Relaxed crystal structures

Ca3MgAl8 (R3m), relaxed in r2SCAN:
{"group": "R3m", "cell": {"a": 5.591, "c": 27.303}, "sites": [["Ca", "3a", 0, 0, 0], ["Ca", "3a", 0, 0, 0.1259], ["Ca", "3a", 0, 0, 0.5027], ["Mg", "3a", 0, 0, 0.6267], ["Al", "3a", 0, 0, 0.3138], ["Al", "3a", 0, 0, 0.8133], ["Al", "9b", 0.1665, 0.8335, 0.3958], ["Al", "9b", 0.1669, 0.8331, 0.8979]]}

Y2CuAl3 (Cm), relaxed in r2SCAN:
{"group": "Cm", "cell": {"a": 10.401, "b": 4.444, "c": 7.177, "beta": 132.79}, "sites": [["Y", "2a", 0, 0, 0], ["Y", "2a", 0.0795, 0, 0.5789], ["Cu", "2a", 0.3687, 0, 0.5592], ["Al", "2a", 0.374, 0, 0.1804], ["Al", "2a", 0.6868, 0, 0.9732], ["Al", "2a", 0.7107, 0, 0.4053]]}

Y2CuAl3 (R-3m), relaxed in r2SCAN:
{"group": "R-3m", "cell": {"a": 5.529, "c": 13.098}, "sites": [["Y", "6c", 0, 0, 0.3762], ["Cu", "3a", 0, 0, 0], ["Al", "9d", 0.5, 0, 0.5]]}
